Relaxed structures from a DFT study of interstitial H near the interface of amorphous Al2O3 on amorphous InGaZnO4

They can include metastable forms and reference structures, such as a clean host or a free molecule. Learned potentials proposed many of the starting structures, and made any amorphous part.

A periodic cell (Al52Ga20HIn20O158Zn20, charge -1), relaxed in r2SCAN:
271
Lattice="11 0 0 0 11 0 0 0 25.6374" pbc="T T T"
O 7.579 9.484 0.222
O 0.294 9.921 0.23
Ga 8.302 3.771 0.318
In 2.566 3.956 0.483
Zn 6.953 0.258 0.692
Zn 3.565 0.556 0.704
O 5.71 7.181 0.664
Ga 5.687 5.295 1.089
O 8.947 5.352 1.11
In 3.574 7.514 1.093
O 1.387 7.723 1.135
In 9.42 9.1 1.054
O 5.837 3.233 1.176
In 10.935 6.153 1.183
O 3.832 5.389 1.298
O 3.061 2.224 1.641
O 9.101 2.682 1.595
Zn 0.005 2.897 1.647
O 3.35 9.808 1.581
O 0.403 0.972 1.734
Zn 1.474 9.651 1.847
O 0.923 4.492 2.18
O 5.802 0.303 2.33
O 8.797 10.614 2.442
O 9.646 7.557 2.541
Ga 5.811 2.13 2.588
O 6.379 5.542 2.874
Zn 8.439 5.832 2.989
Ga 10.368 0.305 3.091
O 4.271 7.689 3.096
Ga 2.825 2.049 3.441
Zn 8.866 2.887 3.502
O 0.407 9.739 3.498
In 4.269 9.882 3.485
O 1.061 6.745 3.711
O 7.192 2.075 3.801
O 4.585 2.69 3.885
Zn 4.982 4.696 4.011
Ga 1.336 4.897 3.97
Ga 10.734 7.998 3.982
O 2.881 0.362 4.101
In 7.367 10.926 4.123
O 9.354 4.556 4.266
Zn 2.875 7.137 4.332
In 6.019 7.309 4.29
O 1.603 3.026 4.358
O 6.047 9.363 4.381
O 10.108 1.478 4.474
O 3.194 5.197 4.571
O 7.915 6.88 4.993
O 2.985 8.869 5.146
Zn 1.613 10.213 5.051
Ga 5.625 2.421 5.538
O 6.166 4.2 5.544
O 8.761 10.084 5.46
Zn 0.068 3.013 5.653
O 10.63 8.152 5.776
O 6.397 0.826 5.857
O 0.828 4.954 5.886
In 8.264 4.967 5.982
O 5.017 6.825 6.112
In 2.737 4.105 6.415
In 9.737 0.584 6.484
O 4.034 2.37 6.579
In 8.625 8.265 6.601
O 0.794 10.773 6.726
Zn 0.262 6.57 6.753
O 9.626 2.686 6.964
In 3.925 8.348 6.968
Zn 2.628 0.977 7.147
O 1.397 2.57 7.173
O 4.041 10.467 7.336
Zn 5.643 5.468 7.424
O 9.378 6.31 7.358
O 1.748 7.705 7.594
O 6.88 8.834 7.681
In 6.259 10.878 7.677
O 7.387 4.489 7.831
Ga 0.774 9.292 7.877
O 3.981 4.566 8.03
O 8.339 0.468 8.066
In 8.042 2.584 8.505
Ga 4.341 2.759 8.535
O 6.009 1.929 8.557
O 10.079 8.984 8.568
In 0.213 3.007 8.847
Zn 8.563 5.545 9.027
O 3.188 1.283 9.143
O 4.178 8.391 9.073
Ga 3.756 10.289 9.242
O 5.941 6.229 9.297
O 1.878 9.801 9.344
O 10.742 1.077 9.569
O 9.429 3.819 9.618
Zn 2.291 7.602 9.559
In 6.382 8.289 9.693
O 5.497 10.546 9.866
O 1.721 3.862 9.98
In 9.11 10.817 9.985
Zn 1.438 0.484 10.174
Ga 10.06 7.916 10.16
H 7.749 9.608 10.234
O 0.554 6.892 10.339
O 8.429 7.022 10.271
O 4.587 3.433 10.364
Ga 4.757 5.315 10.36
Zn 6.007 1.404 10.54
O 7.961 1.591 10.552
O 3.237 6.405 10.767
Ga 2.908 2.943 11.14
O 10.101 9.391 11.32
In 1.292 5.322 11.566
O 2.118 1.38 11.696
In 9.176 2.836 11.669
O 3.357 9.36 11.834
O 5.475 5.94 12.039
Zn 7.584 6.277 11.962
Ga 4.232 7.525 11.977
O 5.871 8.515 11.975
O 10.946 3.713 12.147
O 5.166 1.274 12.266
Zn 5.013 10.362 12.277
O 8.139 4.518 12.408
O 2.886 4.185 12.487
O 10.121 1.153 12.821
Ga 0.952 1.282 13.1
Ga 9.863 8.931 13.074
O 8.32 7.788 13.175
Ga 2.296 9.118 13.339
Zn 4.36 4.9 13.418
O 3.288 7.34 13.52
O 0.592 8.243 13.476
Ga 5.918 2.051 13.711
O 0.684 5.554 13.676
Ga 6.705 8.47 13.744
O 7.772 2.191 13.823
Al 0.011 3.973 13.894
O 1.52 10.756 13.946
O 5.878 3.86 14.043
Al 7.768 4.056 14.065
O 6.271 10.221 14.052
O 1.02 2.61 14.351
O 9.515 9.923 14.567
Al 0.687 6.938 14.674
In 9.298 1.052 14.801
O 9.494 3.851 14.841
O 7.496 5.579 15.04
O 3.121 9.231 15.119
O 5.767 7.619 15.215
Al 3.678 7.51 15.328
O 5.326 1.454 15.403
O 4.154 5.697 15.357
O 10.226 7.204 15.609
Al 1.954 10.432 15.679
Al 6.198 10.931 15.661
Al 5.857 5.678 15.818
O 2.008 6.768 15.782
O 3.086 3.401 15.864
Al 9.853 8.955 16.017
Al 1.408 2.531 16.115
Al 2.509 5.055 16.131
Al 8.661 6.477 16.07
O 7.842 0.278 16.236
O 2.248 1.002 16.324
O 10.544 1.871 16.44
Al 4.61 2.757 16.439
O 0.717 4.265 16.397
O 8.22 8.241 16.367
O 0.468 9.658 16.4
Al 9.86 3.573 16.678
O 5.761 4.098 16.794
O 5.546 9.759 16.795
Al 6.534 8.225 16.923
O 8.085 2.781 17.224
O 8.933 5.124 17.209
O 3.995 7.676 17.303
O 6.673 6.398 17.36
Al 7.301 4.29 17.631
O 2.735 10.161 17.712
Al 7.916 1.133 17.782
O 2.619 5.221 17.901
Al 4.21 9.322 17.854
O 4.303 1.927 17.952
O 1.545 2.539 18.12
Al 0.984 9.573 18.113
Al 2.639 1.045 18.17
Al 2.772 6.891 18.348
O 10.29 3.48 18.535
Al 1.139 4.322 18.501
O 1.394 7.939 18.577
O 10.208 9.082 18.616
O 6.499 0.529 18.661
Al 10.899 1.788 18.713
O 6.764 8.507 18.712
O 9.336 0.801 18.774
O 0.873 0.191 18.873
O 0.108 5.747 18.855
Al 7.212 6.788 19.139
Al 9.466 5.031 19.224
O 7.471 4.721 19.338
Al 10.704 7.424 19.284
O 8.944 6.82 19.35
Al 5.126 1.502 19.489
O 4.569 9.345 19.642
Al 9.492 10.294 19.684
Al 6.397 9.966 19.798
O 3.349 0.872 19.912
O 3.474 6.767 19.971
O 1.847 4.27 20.312
O 5.961 6.387 20.344
O 0.44 1.899 20.504
O 5.997 2.794 20.465
O 8.001 10.176 20.532
Al 0.98 0.187 20.757
Al 6.161 4.62 20.78
Al 4.861 7.761 20.759
O 5.582 0.344 20.896
O 2.069 9.744 20.864
O 9.781 4.704 20.957
Al 2.946 5.467 21.031
O 0.123 7.455 21.011
Al 3.764 10.452 20.97
O 10.444 10.369 21.123
Al 1.311 3.03 21.456
O 6.219 8.767 21.475
O 4.378 4.569 21.615
Al 6.603 1.654 21.83
Al 0.079 5.77 21.824
Al 1.675 8.16 21.783
O 3.635 8.273 22.022
O 1.855 6.28 22.166
Al 7.597 9.615 22.156
O 8.269 2.339 22.261
O 7.191 4.857 22.301
Al 8.871 4.194 22.394
O 2.697 2.459 22.486
O 1.019 0.438 22.573
O 0.468 3.992 22.646
O 3.878 10.94 22.776
Al 4.147 3.376 22.908
Al 10.616 10.233 22.903
O 6.992 0.101 23.028
O 9.063 9.076 23.015
O 5.617 2.408 23.13
O 9.801 5.938 23.103
Al 2.485 0.869 23.323
O 0.766 8.833 23.286
O 5.03 6.434 23.596
Al 4.153 7.906 23.646
Al 6.583 5.757 23.712
Al 9.286 7.458 23.776
Al 5.355 10.826 23.762
Al 8.709 1.728 23.885
O 10.002 0.538 24.203
O 9.318 3.55 24.205
O 7.585 7.16 24.202
Al 0.101 3.954 24.334
O 5.368 9.119 24.265
O 4.057 3.484 24.676
O 2.836 8.04 24.774
O 2.167 0.561 24.986
Al 5.716 2.654 25.024
Al 1.053 8.388 25.023
O 6.695 4.603 25.095
O 5.2 0.822 25.234
O 7.506 1.96 25.189
O 0.984 5.172 25.221
O 10.264 7.669 25.244
Al 6.567 8.218 25.216
O 0.594 2.594 25.341
Al 0.456 0.757 25.508

A periodic cell (Al52Ga20HIn20O158Zn20, charge -1), relaxed in r2SCAN:
271
Lattice="11 0 0 0 11 0 0 0 25.6374" pbc="T T T"
O 7.577 9.468 0.206
O 0.294 9.9 0.212
Ga 8.307 3.759 0.311
In 2.569 3.94 0.484
Zn 6.96 0.246 0.675
Zn 3.565 0.545 0.703
O 5.711 7.169 0.664
In 9.417 9.067 1.035
Ga 5.686 5.282 1.09
O 8.951 5.34 1.1
In 3.574 7.498 1.086
O 1.384 7.705 1.13
O 5.829 3.219 1.172
In 10.942 6.129 1.196
O 3.831 5.378 1.296
O 3.063 2.211 1.647
O 9.108 2.665 1.581
Zn 0.009 2.874 1.627
O 3.361 9.784 1.565
O 0.416 0.951 1.703
Zn 1.482 9.637 1.825
O 0.938 4.452 2.19
O 5.811 0.279 2.323
O 8.797 10.586 2.413
O 9.645 7.537 2.541
Ga 5.822 2.111 2.578
O 6.379 5.526 2.877
Ga 10.377 0.271 3.041
Zn 8.437 5.811 2.982
O 4.279 7.672 3.097
Ga 2.833 2.035 3.449
Zn 8.893 2.864 3.499
O 0.414 9.714 3.477
In 4.271 9.854 3.475
O 1.063 6.712 3.699
O 7.212 2.051 3.775
O 4.602 2.659 3.888
Zn 4.998 4.666 4.019
Ga 1.345 4.867 3.978
Ga 10.748 7.978 3.97
O 2.884 0.334 4.065
In 7.366 10.901 4.085
O 9.375 4.553 4.228
Zn 2.876 7.114 4.319
In 6.017 7.288 4.308
O 10.147 1.446 4.414
O 1.635 3.002 4.418
O 6.04 9.349 4.403
O 3.211 5.18 4.575
O 7.905 6.825 5.019
Zn 1.612 10.223 5.033
O 2.958 8.848 5.137
O 8.738 10.039 5.439
Ga 5.634 2.386 5.545
O 6.175 4.168 5.558
Zn 0.065 3.027 5.713
O 10.643 8.134 5.768
O 6.495 0.833 5.872
O 0.847 4.937 5.89
In 8.308 4.87 5.984
O 5.034 6.852 6.148
In 9.718 0.585 6.378
In 2.745 4.045 6.41
O 4.044 2.314 6.579
In 8.643 8.203 6.566
O 9.419 2.711 6.723
O 0.785 10.784 6.698
Zn 0.294 6.556 6.756
In 3.864 8.341 6.971
Zn 2.616 0.966 7.249
O 1.355 2.558 7.237
O 4.128 10.45 7.309
Zn 5.648 5.437 7.406
O 9.423 6.283 7.366
O 1.729 7.705 7.609
In 6.341 10.832 7.652
O 7.403 4.491 7.847
O 7.062 8.831 7.818
Ga 0.791 9.328 7.873
O 3.998 4.513 8.004
O 8.453 0.444 8.076
In 8.1 2.576 8.451
Ga 4.429 2.738 8.539
O 6.097 1.901 8.564
O 10.12 9.049 8.645
Zn 8.617 5.497 9.014
In 0.394 2.929 9.061
O 4.196 8.407 9.07
O 3.352 1.27 9.159
O 1.992 9.81 9.248
Ga 3.856 10.344 9.22
O 5.874 6.168 9.283
O 10.993 0.999 9.637
O 9.507 3.742 9.574
Zn 2.267 7.693 9.594
In 6.288 8.183 9.674
O 5.702 10.452 9.801
In 9.308 10.893 9.927
O 1.848 3.953 10.017
O 8.337 6.994 10.22
Ga 9.971 7.895 10.152
O 4.643 3.436 10.371
Ga 4.705 5.306 10.384
O 0.514 6.984 10.425
Zn 6.098 1.328 10.521
O 8.055 1.512 10.545
Zn 1.339 10.985 10.672
O 3.215 6.459 10.768
Ga 2.982 2.932 11.155
O 9.436 9.321 11.279
In 1.346 5.377 11.599
O 2.166 1.416 11.713
In 9.172 2.835 11.692
H 0.838 9.945 11.751
O 3.436 9.399 11.855
O 5.448 5.963 12.046
Zn 7.532 6.272 11.961
Ga 4.226 7.558 12.002
O 5.924 8.508 11.952
O 10.944 3.766 12.107
O 5.239 1.258 12.232
O 8.12 4.515 12.39
Zn 5.045 10.36 12.391
O 2.925 4.203 12.486
O 10.142 1.202 12.831
Ga 0.982 1.325 13.105
Ga 9.769 8.928 13.057
Ga 2.173 9.226 13.241
O 8.306 7.695 13.255
Zn 4.36 4.921 13.447
O 3.206 7.353 13.488
O 0.5 8.269 13.457
Ga 5.93 2.062 13.695
O 0.693 5.578 13.678
O 7.784 2.204 13.817
Ga 6.707 8.439 13.761
Al 10.998 4.005 13.862
O 5.877 3.861 14.028
O 1.508 10.828 14.013
Al 7.759 4.074 14.064
O 6.277 10.201 14.062
O 1.02 2.667 14.344
O 9.471 9.933 14.551
Al 0.67 6.972 14.662
In 9.309 1.06 14.798
O 9.49 3.899 14.825
O 7.464 5.581 15.049
O 3.089 9.248 15.067
O 5.742 7.627 15.212
O 4.13 5.724 15.343
Al 3.626 7.539 15.288
O 5.32 1.46 15.382
O 10.217 7.218 15.614
Al 1.964 10.446 15.707
Al 6.196 10.941 15.664
Al 5.827 5.707 15.833
O 1.981 6.79 15.782
O 3.076 3.424 15.862
Al 8.652 6.487 16.047
Al 9.834 8.969 16.002
Al 1.397 2.553 16.109
Al 2.49 5.077 16.126
O 7.838 0.291 16.232
O 2.245 1.031 16.335
O 10.535 1.895 16.414
Al 4.597 2.767 16.426
O 0.707 4.283 16.419
O 8.199 8.248 16.355
O 0.442 9.678 16.397
Al 9.853 3.595 16.669
O 5.741 4.113 16.785
O 5.533 9.772 16.793
Al 6.517 8.235 16.925
O 8.072 2.797 17.206
O 8.918 5.143 17.201
O 3.976 7.693 17.289
O 6.643 6.412 17.368
Al 7.286 4.306 17.617
O 2.714 10.167 17.683
Al 7.913 1.15 17.776
Al 4.193 9.334 17.845
O 4.3 1.937 17.942
O 2.61 5.239 17.895
O 1.53 2.553 18.128
Al 0.958 9.583 18.108
Al 2.628 1.065 18.167
Al 2.759 6.909 18.339
O 10.27 3.488 18.529
Al 1.127 4.339 18.486
O 1.38 7.953 18.576
O 10.192 9.091 18.619
O 6.496 0.541 18.653
Al 10.893 1.805 18.73
O 6.758 8.519 18.71
O 9.331 0.817 18.77
O 0.865 0.199 18.875
O 0.093 5.757 18.852
Al 7.201 6.798 19.139
Al 9.453 5.039 19.221
O 7.458 4.728 19.328
Al 10.689 7.432 19.284
O 8.931 6.827 19.357
Al 5.123 1.512 19.479
O 4.558 9.356 19.632
Al 9.483 10.309 19.683
Al 6.389 9.977 19.792
O 3.344 0.88 19.9
O 3.466 6.777 19.961
O 1.839 4.279 20.303
O 5.953 6.394 20.345
O 0.432 1.903 20.513
O 5.992 2.799 20.46
O 7.992 10.191 20.53
Al 4.851 7.769 20.749
Al 0.973 0.188 20.759
Al 6.155 4.624 20.774
O 5.574 0.351 20.886
O 2.067 9.75 20.862
O 9.776 4.7 20.95
Al 2.942 5.473 21.021
O 0.116 7.456 21.009
Al 3.76 10.463 20.96
O 10.436 10.373 21.121
Al 1.313 3.038 21.45
O 6.209 8.776 21.464
O 4.371 4.571 21.608
Al 6.597 1.655 21.824
Al 0.076 5.768 21.816
Al 1.672 8.16 21.776
O 3.63 8.266 22.019
Al 7.591 9.615 22.15
O 1.852 6.281 22.159
O 8.265 2.335 22.253
O 7.186 4.853 22.295
Al 8.867 4.192 22.388
O 2.696 2.457 22.478
O 1.016 0.431 22.576
O 0.471 3.998 22.641
O 3.877 10.939 22.767
Al 4.144 3.377 22.902
Al 10.611 10.223 22.899
O 6.983 0.097 23.023
O 9.056 9.067 23.007
O 5.614 2.411 23.125
O 9.794 5.929 23.093
Al 2.485 0.868 23.316
O 0.761 8.824 23.279
O 5.025 6.422 23.6
Al 4.146 7.892 23.64
Al 6.579 5.745 23.711
Al 9.28 7.447 23.767
Al 5.349 10.815 23.758
Al 8.708 1.722 23.876
O 9.996 0.527 24.195
O 9.319 3.541 24.197
O 7.58 7.148 24.195
Al 0.102 3.946 24.327
O 5.359 9.107 24.26
O 4.053 3.475 24.671
O 2.829 8.02 24.768
O 2.175 0.548 24.979
Al 5.713 2.647 25.017
Al 1.048 8.367 25.014
O 6.694 4.591 25.093
O 5.199 0.813 25.23
O 7.504 1.952 25.181
O 0.982 5.157 25.229
O 10.263 7.646 25.235
Al 6.56 8.205 25.207
O 0.599 2.579 25.322
Al 0.458 0.739 25.485

A periodic cell (Al52Ga20HIn20O158Zn20, charge +1), relaxed in r2SCAN:
271
Lattice="11 0 0 0 11 0 0 0 25.6374" pbc="T T T"
O 7.572 9.48 0.224
O 0.275 9.914 0.243
Ga 8.296 3.751 0.314
In 2.572 3.948 0.499
Zn 6.943 0.25 0.686
Zn 3.546 0.537 0.679
O 5.698 7.188 0.656
Ga 5.691 5.302 1.073
O 8.967 5.33 1.087
In 3.575 7.514 1.084
O 1.389 7.717 1.139
In 9.408 9.087 1.054
O 5.849 3.228 1.175
In 10.947 6.141 1.167
O 3.838 5.384 1.326
O 3.086 2.199 1.647
O 9.08 2.664 1.613
Zn 10.985 2.894 1.642
O 3.334 9.819 1.608
O 0.404 0.969 1.744
Zn 1.457 9.639 1.847
O 0.927 4.475 2.184
O 5.82 0.285 2.36
O 9.637 7.544 2.538
O 8.783 10.6 2.466
Ga 5.784 2.118 2.571
O 6.392 5.566 2.861
Zn 8.44 5.818 2.938
Ga 10.357 0.306 3.084
O 4.289 7.707 3.097
Ga 2.839 2.025 3.442
Zn 8.843 2.885 3.509
O 0.389 9.732 3.502
In 4.257 9.887 3.502
O 1.039 6.719 3.725
O 7.145 2.1 3.829
O 4.589 2.691 3.893
Zn 4.976 4.704 3.954
Ga 1.33 4.877 3.977
Ga 10.721 7.986 3.979
In 7.364 10.925 4.13
O 2.902 0.373 4.197
O 9.348 4.563 4.251
Zn 2.86 7.129 4.275
In 6.024 7.334 4.291
O 1.629 3.013 4.361
O 10.092 1.471 4.486
O 6.005 9.403 4.491
O 3.2 5.198 4.568
O 7.92 6.919 4.999
Zn 1.578 10.194 5.045
O 2.937 8.84 5.14
Ga 5.74 2.441 5.49
O 6.167 4.258 5.519
O 8.744 10.061 5.484
Zn 0.129 2.944 5.651
O 10.648 8.139 5.784
O 0.85 4.904 5.916
In 8.263 5.013 5.943
O 6.636 0.929 5.971
O 5.056 6.839 6.131
In 2.806 4.06 6.38
In 9.747 0.545 6.475
O 4.17 2.35 6.589
In 8.651 8.243 6.592
Zn 0.28 6.538 6.731
O 0.797 10.756 6.74
In 3.865 8.298 6.938
O 9.749 2.619 7.036
Zn 2.775 0.934 7.059
O 1.521 2.514 7.161
O 4.151 10.404 7.305
Zn 5.642 5.396 7.355
O 9.387 6.315 7.379
O 1.729 7.682 7.625
In 6.349 10.832 7.674
O 7.422 4.432 7.776
O 7.042 8.831 7.82
Ga 0.799 9.293 7.893
O 3.998 4.522 8.051
O 8.44 0.434 8.175
In 8.084 2.563 8.481
Ga 4.404 2.719 8.554
O 6.08 1.893 8.659
O 10.115 9.066 8.659
In 0.278 3.069 8.757
Zn 8.495 5.551 8.999
O 4.175 8.33 9.049
O 3.317 1.181 9.101
Ga 3.854 10.231 9.211
O 5.949 6.115 9.26
O 1.937 9.796 9.335
O 9.448 3.838 9.589
Zn 2.253 7.597 9.586
O 10.894 1.233 9.706
In 6.29 8.157 9.658
O 5.67 10.402 9.824
O 1.692 3.915 10.019
In 9.35 10.923 10.011
Zn 1.627 0.552 10.087
O 8.332 7.066 10.236
Ga 10.001 7.906 10.162
Ga 4.702 5.27 10.302
O 4.536 3.408 10.39
O 0.506 6.933 10.416
Zn 6.079 1.292 10.547
O 8.048 1.496 10.687
O 3.218 6.384 10.754
Ga 2.869 3.01 11.202
O 9.758 9.371 11.331
In 9.358 2.898 11.551
In 1.239 5.342 11.642
O 2.192 1.387 11.697
O 3.365 9.315 11.806
Zn 7.548 6.259 11.938
O 5.895 8.463 11.939
O 5.471 5.894 12.003
Ga 4.229 7.485 11.956
O 5.137 1.198 12.207
O 0.068 3.624 12.274
Zn 4.98 10.291 12.34
O 8.191 4.485 12.354
O 2.865 4.222 12.573
O 10.091 1.079 12.778
H 7.856 1.279 12.796
Ga 0.934 1.237 13.012
Ga 9.798 8.915 13.126
O 8.299 7.731 13.209
Ga 2.279 9.08 13.309
Zn 4.409 4.902 13.418
O 0.541 8.24 13.431
O 3.272 7.313 13.489
O 7.665 1.76 13.62
Ga 5.773 1.995 13.682
O 0.468 5.589 13.651
Ga 6.687 8.421 13.755
O 1.528 10.722 13.889
O 5.983 3.775 13.971
Al 7.773 4.147 14.008
O 6.217 10.169 14.045
Al 0.056 3.933 14.08
O 0.96 2.433 14.364
O 9.51 9.906 14.627
Al 0.613 6.952 14.669
In 9.413 1.023 14.842
O 9.348 3.583 14.791
O 7.49 5.611 15.003
O 3.12 9.207 15.085
O 5.74 7.597 15.218
O 4.156 5.666 15.318
Al 3.656 7.488 15.304
O 5.293 1.442 15.391
Al 1.967 10.426 15.63
O 1.986 6.739 15.705
O 10.207 7.225 15.678
Al 6.192 10.917 15.65
O 3.069 3.386 15.827
Al 5.848 5.71 15.832
O 0.617 4.229 16.022
Al 1.415 2.49 16.097
Al 2.454 5.031 16.064
Al 8.62 6.51 16.103
Al 9.85 8.969 16.124
O 7.83 0.311 16.208
O 2.274 0.977 16.316
Al 4.587 2.758 16.445
O 8.184 8.271 16.362
O 0.497 9.666 16.371
O 10.551 1.833 16.521
Al 9.801 3.522 16.679
O 5.761 4.099 16.751
O 5.53 9.748 16.785
Al 6.518 8.232 16.932
O 8.919 5.092 17.151
O 8.071 2.764 17.254
O 6.698 6.393 17.339
O 3.969 7.639 17.283
Al 7.286 4.277 17.629
O 2.75 10.146 17.711
Al 7.889 1.109 17.788
O 2.507 5.193 17.835
Al 4.204 9.287 17.855
O 4.297 1.942 17.956
O 1.544 2.574 18.056
Al 1.013 9.574 18.081
Al 2.641 1.034 18.16
Al 2.741 6.854 18.334
O 10.312 3.492 18.501
O 1.378 7.927 18.545
O 10.186 9.08 18.519
Al 10.882 1.766 18.643
O 6.472 0.505 18.651
Al 1.16 4.285 18.66
O 6.736 8.486 18.713
O 0.88 0.196 18.828
O 9.32 0.781 18.759
O 0.119 5.724 18.88
Al 7.207 6.774 19.144
Al 9.461 5.025 19.219
O 7.472 4.729 19.324
O 8.948 6.817 19.286
Al 10.705 7.418 19.255
Al 5.117 1.496 19.493
O 4.553 9.324 19.641
Al 9.479 10.269 19.655
Al 6.377 9.949 19.807
O 3.338 0.871 19.901
O 3.46 6.718 19.946
O 5.95 6.372 20.338
O 0.447 1.908 20.444
O 1.88 4.23 20.352
O 5.997 2.789 20.459
O 7.994 10.147 20.514
Al 0.975 0.191 20.719
Al 6.152 4.61 20.796
Al 4.846 7.746 20.75
O 2.06 9.743 20.845
O 5.571 0.336 20.891
O 9.767 4.706 20.947
O 0.104 7.466 20.987
Al 3.753 10.448 20.96
Al 2.949 5.463 21.07
O 10.449 10.351 21.079
Al 1.293 2.986 21.487
O 6.204 8.758 21.465
O 4.38 4.561 21.639
Al 6.602 1.647 21.831
Al 0.053 5.779 21.818
Al 1.656 8.166 21.774
O 3.612 8.24 22.007
Al 7.588 9.603 22.148
O 1.822 6.277 22.159
O 8.267 2.334 22.257
O 7.189 4.851 22.302
Al 8.872 4.188 22.398
O 0.999 0.465 22.531
O 2.69 2.45 22.507
O 0.432 3.972 22.641
O 3.864 10.922 22.767
Al 4.142 3.362 22.924
Al 10.606 10.236 22.874
O 6.986 0.093 23.014
O 9.062 9.073 22.998
O 5.608 2.388 23.133
O 9.785 5.938 23.095
Al 2.467 0.848 23.312
O 0.764 8.851 23.276
O 5.024 6.435 23.595
Al 4.144 7.906 23.638
Al 6.578 5.757 23.71
Al 9.278 7.458 23.773
Al 5.347 10.827 23.752
Al 8.708 1.721 23.88
O 10.002 0.529 24.19
O 9.313 3.54 24.211
O 7.578 7.163 24.197
Al 0.1 3.938 24.338
O 5.359 9.12 24.252
O 4.06 3.475 24.691
O 2.829 8.048 24.772
O 2.144 0.531 24.972
Al 5.714 2.643 25.026
Al 1.045 8.394 25.017
O 6.692 4.606 25.096
O 5.196 0.808 25.24
O 7.503 1.95 25.186
O 0.998 5.153 25.217
O 10.268 7.662 25.236
Al 6.557 8.222 25.205
O 0.585 2.579 25.351
Al 0.44 0.746 25.508
